Relaxed crystal structures

Cs2AgClF8 (Immm), relaxed in r2SCAN:
{"group": "Immm", "cell": {"a": 5.35, "b": 6.526, "c": 12.597}, "sites": [["Cs", "4i", 0, 0, 0.2183], ["Ag", "2b", 0, 0.5, 0.5], ["Cl", "2d", 0.5, 0, 0.5], ["F", "4g", 0, 0.2206, 0], ["F", "4j", 0.5, 0, 0.3551], ["F", "8l", 0, 0.2988, 0.389]]}

CsIF (I4/mmm), relaxed in r2SCAN:
{"group": "I4/mmm", "cell": {"a": 4.401, "c": 21.38}, "sites": [["Cs", "4e", 0, 0, 0.3232], ["I", "4e", 0, 0, 0.0644], ["F", "4e", 0, 0, 0.1871]]}

CsClF (I4/mmm), relaxed in r2SCAN:
{"group": "I4/mmm", "cell": {"a": 4.258, "c": 19.026}, "sites": [["Cs", "4e", 0, 0, 0.3352], ["Cl", "4e", 0, 0, 0.0553], ["F", "4e", 0, 0, 0.1815]]}

CsKCl2F2 (I4mm), relaxed in r2SCAN:
{"group": "I4mm", "cell": {"a": 4.016, "c": 19.167}, "sites": [["Cs", "2a", 0, 0, 0.6636], ["K", "2a", 0, 0, 0.3278], ["Cl", "2a", 0, 0, 0.0452], ["Cl", "2a", 0, 0, 0.9356], ["F", "2a", 0, 0, 0.1968], ["F", "2a", 0, 0, 0.8214]]}

CsKCl2F2 (P4/mmm), no spin, relaxed in r2SCAN:
{"group": "P4/mmm", "cell": {"a": 4.066, "c": 18.778}, "sites": [["Cs", "2g", 0, 0, 0.1671], ["K", "2h", 0.5, 0.5, 0.3303], ["Cl", "2g", 0, 0, 0.4442], ["Cl", "2h", 0.5, 0.5, 0.0555], ["F", "2g", 0, 0, 0.3179], ["F", "2h", 0.5, 0.5, 0.1881]]}

CsKCl2F2 (P4/mmm), relaxed in r2SCAN:
{"group": "P4/mmm", "cell": {"a": 4.066, "c": 18.78}, "sites": [["Cs", "2g", 0, 0, 0.1671], ["K", "2h", 0.5, 0.5, 0.3304], ["Cl", "2g", 0, 0, 0.4442], ["Cl", "2h", 0.5, 0.5, 0.0555], ["F", "2g", 0, 0, 0.3179], ["F", "2h", 0.5, 0.5, 0.1881]]}

Cs2BrClF2 (Cmmm), relaxed in r2SCAN:
{"group": "Cmmm", "cell": {"a": 19.58, "b": 6.065, "c": 6.048}, "sites": [["Cs", "4g", 0.334, 0, 0], ["Cs", "4h", 0.17, 0, 0.5], ["Br", "4g", 0.0609, 0, 0], ["Cl", "4h", 0.4464, 0, 0.5], ["F", "4g", 0.1858, 0, 0], ["F", "4h", 0.3207, 0, 0.5]]}

CsClF (I4/mmm), relaxed in HSE06:
{"group": "I4/mmm", "cell": {"a": 4.306, "c": 19.234}, "sites": [["Cs", "4e", 0, 0, 0.3331], ["Cl", "4e", 0, 0, 0.0533], ["F", "4e", 0, 0, 0.1806]]}
